Relaxed structures: R-3c CaCO3(10-11) on Pnna SnWO4(100)

2 cells of CaCO3(10-11) on 1 of SnWO4(100), with [1-210] along [001]; the film is strained by +1.0% and −0.5% in the plane and +0.3% along its normal. The learned potential PET-MAD placed the film on the substrate, for up to three pairs of terminations. DFT then relaxed up to 6 Å on each side of the interface, with the rest of the substrate held and the rest of the film rigid, and the same atoms of each slab alone.

The interface (18 C, 18 Ca, 118 O, 16 Sn and 16 W atoms), relaxed in r2SCAN+rVV10:
186
Lattice="4.9797 0 0 0 11.6671 0 0 0 56" pbc="T T F"
O 0.486 1.613 7.222
O 2.009 4.196 7.221
O 4.96 8.176 7.735
O 2.468 9.309 7.692
W 1.245 2.907 8.152
Sn 4.011 0.006 8.322
Sn 3.47 5.825 8.31
W 1.243 8.745 8.769
O 2.51 2.122 9.148
O 4.956 3.699 9.137
O 1.984 6.969 9.218
O 0.518 10.527 9.227
O 4.588 1.288 10.204
O 2.89 4.541 10.205
O 0.025 8.203 10.549
O 2.483 9.29 10.527
W 3.737 2.914 10.71
Sn 1.376 5.947 11.165
Sn 1.118 11.547 11.165
W 3.736 8.75 11.674
O 2.514 2.351 11.88
O 4.966 3.478 11.874
O 2.995 7.033 12.04
O 4.471 10.469 12.039
O 0.492 1.216 13.16
O 1.998 4.617 13.16
O 4.978 8.193 13.308
O 2.491 9.308 13.308
W 1.245 2.917 13.501
Sn 3.877 0 13.998
Sn 3.593 5.833 13.998
W 1.245 8.75 14.496
O 2.491 2.359 14.689
O 4.978 3.474 14.689
O 1.998 7.05 14.836
O 0.492 10.451 14.836
O 4.487 1.216 15.942
O 2.982 4.617 15.942
O 0.001 8.193 16.09
O 2.489 9.308 16.09
W 3.735 2.917 16.283
Sn 1.103 0 16.78
Sn 1.387 5.833 16.78
W 3.735 8.75 17.278
O 2.489 2.359 17.471
O 0.001 3.474 17.471
O 2.982 7.05 17.618
O 4.487 10.451 17.618
O 0.492 1.216 18.724
O 1.998 4.617 18.724
O 4.978 8.193 18.872
O 2.491 9.308 18.872
W 1.245 2.917 19.065
Sn 3.877 0 19.562
Sn 3.593 5.833 19.562
W 1.245 8.75 20.059
O 2.491 2.359 20.252
O 4.978 3.474 20.252
O 1.998 7.05 20.4
O 0.492 10.451 20.4
O 4.487 1.216 21.506
O 2.982 4.617 21.506
O 0.001 8.193 21.654
O 2.489 9.308 21.654
W 3.735 2.917 21.846
Sn 1.103 0 22.344
Sn 1.387 5.833 22.344
W 3.735 8.75 22.841
O 2.489 2.359 23.034
O 0.001 3.474 23.034
O 2.982 7.05 23.182
O 4.487 10.451 23.182
O 0.504 1.187 24.275
O 1.989 4.605 24.306
O 0.011 8.2 24.443
O 2.475 9.338 24.484
W 1.218 2.913 24.619
Sn 3.897 11.657 25.122
Sn 3.548 5.801 25.222
W 1.239 8.724 25.642
O 4.905 3.46 25.719
O 2.421 2.354 25.873
O 2.044 7.122 25.997
O 0.431 10.416 26.101
O 4.419 1.151 27.067
O 2.883 4.608 27.103
O 4.833 7.968 27.142
W 3.677 2.854 27.401
O 2.292 9.318 27.442
Sn 1.018 11.657 28.013
Sn 1.245 5.411 28.175
W 3.786 8.789 28.32
O 0.106 3.539 28.371
O 2.688 2.444 28.771
O 4.661 10.211 28.916
O 3.452 7.688 29.644
O 2.319 4.857 30.058
O 4.76 0.98 30.398
Ca 4.113 3.254 30.476
O 2.754 11.648 30.631
C 3.937 0.164 31.024
O 0.322 5.21 30.986
C 1.597 5.158 31.105
Ca 3.927 6.981 31.924
O 0.877 8.119 32.105
O 4.382 11.282 32.111
Ca 1.329 0.856 32.158
O 2.193 5.381 32.203
O 2.858 2.568 32.275
O 0.005 2.861 32.855
C 1.49 8.505 33.139
C 3.73 2.845 33.181
O 2.785 8.537 33.16
O 2.149 0.062 34.149
O 4.537 5.995 34.109
Ca 1.336 4.491 34.196
O 0.856 8.877 34.212
Ca 3.961 10.228 34.151
O 3.346 3.154 34.355
O 0.18 0.399 35.129
C 1.464 0.332 35.203
O 2.619 6.144 35.245
C 3.905 6.176 35.213
O 0.764 3.528 36.236
O 3.254 9.361 36.236
O 2.072 0.553 36.309
Ca 3.908 2.04 36.272
O 4.562 6.386 36.309
Ca 1.418 7.874 36.272
C 1.409 3.764 37.326
O 2.7 3.771 37.325
O 0.21 9.605 37.325
C 3.898 9.598 37.326
O 4.562 1.159 38.342
O 2.073 6.993 38.342
O 0.762 4.016 38.413
Ca 3.906 5.504 38.377
O 3.252 9.85 38.413
Ca 1.417 11.337 38.377
O 2.624 1.404 39.429
C 3.916 1.404 39.43
O 0.135 7.238 39.429
C 1.426 7.237 39.43
O 3.254 4.623 40.446
O 0.764 10.456 40.446
O 4.562 1.648 40.519
Ca 1.418 3.135 40.482
O 2.072 7.481 40.519
Ca 3.908 8.969 40.482
O 0.21 4.866 41.535
C 3.898 4.859 41.536
C 1.409 10.693 41.536
O 2.7 10.7 41.535
Ca 3.906 0.765 42.587
O 2.073 2.254 42.552
O 3.252 5.111 42.623
Ca 1.417 6.599 42.587
O 4.562 8.088 42.552
O 0.762 10.945 42.623
C 1.435 2.496 43.642
C 3.93 8.32 43.644
O 0.153 2.496 43.663
O 2.645 8.274 43.679
O 0.914 5.455 44.468
O 2.084 2.736 44.726
Ca 3.894 4.213 44.729
O 4.581 8.589 44.718
Ca 1.438 10.045 44.747
O 3.261 11.486 44.656
C 1.304 5.813 45.63
O 0.23 0.107 45.689
C 3.912 0.182 45.716
O 2.55 5.796 45.948
O 0.429 6.122 46.513
O 3.325 0.613 46.745
Ca 1.385 1.788 46.712
Ca 3.784 7.759 46.744
O 1.869 9.04 46.813
O 4.635 3.397 46.983
O 2.575 3.457 47.857
C 3.81 3.838 47.874
C 1.408 8.402 47.857
O 0.234 8.554 48.263
Ca 1.444 5.402 48.424
O 2.204 7.533 48.421
O 4.173 4.703 48.742

The strained slab of R-3c CaCO3(10-11) alone (18 C, 18 Ca and 54 O atoms), relaxed in r2SCAN+rVV10:
90
Lattice="4.9797 0 0 0 11.6671 0 0 0 32" pbc="T T F"
O 1.639 3.81 6.715
O 4.678 1.047 7.014
Ca 3.936 3.183 6.993
O 2.715 -0.001 7.182
C 3.892 0.172 7.586
C 1.313 4.708 7.57
O 0.085 5.122 7.594
O 2.167 5.15 8.435
O 4.365 11.215 8.629
Ca 1.289 0.84 8.679
Ca 3.856 6.789 8.713
O 0.832 7.942 8.698
O 2.936 2.448 8.912
O 0.07 2.8 9.49
C 1.422 8.402 9.716
O 2.718 8.485 9.74
C 3.796 2.777 9.798
O 2.094 0.018 10.709
Ca 1.401 4.385 10.708
O 4.573 5.859 10.702
Ca 3.922 10.213 10.685
O 0.769 8.782 10.774
O 3.394 3.141 10.955
O 0.148 0.331 11.739
C 1.434 0.282 11.78
O 2.632 6.104 11.761
C 3.918 6.102 11.786
Ca 3.901 1.999 12.838
O 0.757 3.487 12.802
Ca 1.412 7.833 12.838
O 3.247 9.321 12.802
O 2.065 0.512 12.876
O 4.555 6.346 12.876
C 1.402 3.723 13.892
O 2.693 3.731 13.891
O 0.203 9.564 13.891
C 3.892 9.557 13.892
O 4.556 1.119 14.908
Ca 3.9 5.463 14.944
O 2.066 6.952 14.908
Ca 1.41 11.297 14.944
O 0.755 3.976 14.979
O 3.245 9.809 14.979
O 2.618 1.363 15.995
C 3.909 1.363 15.996
O 0.128 7.197 15.995
C 1.419 7.197 15.996
Ca 1.412 3.094 17.048
O 3.247 4.582 17.012
Ca 3.901 8.928 17.048
O 0.757 10.416 17.012
O 4.555 1.607 17.085
O 2.065 7.441 17.085
O 0.203 4.825 18.101
C 3.892 4.818 18.102
C 1.402 10.652 18.102
O 2.693 10.659 18.101
O 2.066 2.214 19.118
O 4.556 8.047 19.118
Ca 3.9 0.725 19.153
O 3.245 5.071 19.189
Ca 1.41 6.558 19.153
O 0.755 10.904 19.189
O 0.146 2.456 20.229
C 1.429 2.456 20.208
O 2.638 8.233 20.245
C 3.923 8.28 20.21
O 0.908 5.414 21.034
O 3.254 11.445 21.222
O 2.077 2.695 21.292
Ca 3.887 4.172 21.295
O 4.574 8.549 21.284
Ca 1.431 10.004 21.313
C 1.297 5.772 22.196
O 0.223 0.067 22.255
C 3.905 0.141 22.282
O 2.543 5.755 22.515
O 0.422 6.081 23.079
O 3.318 0.572 23.311
Ca 1.378 1.748 23.279
Ca 3.777 7.718 23.31
O 1.863 8.999 23.379
O 4.628 3.357 23.55
O 2.568 3.416 24.423
C 3.803 3.797 24.44
C 1.402 8.361 24.423
O 0.227 8.513 24.829
Ca 1.437 5.362 24.991
O 2.197 7.492 24.987
O 4.167 4.663 25.308
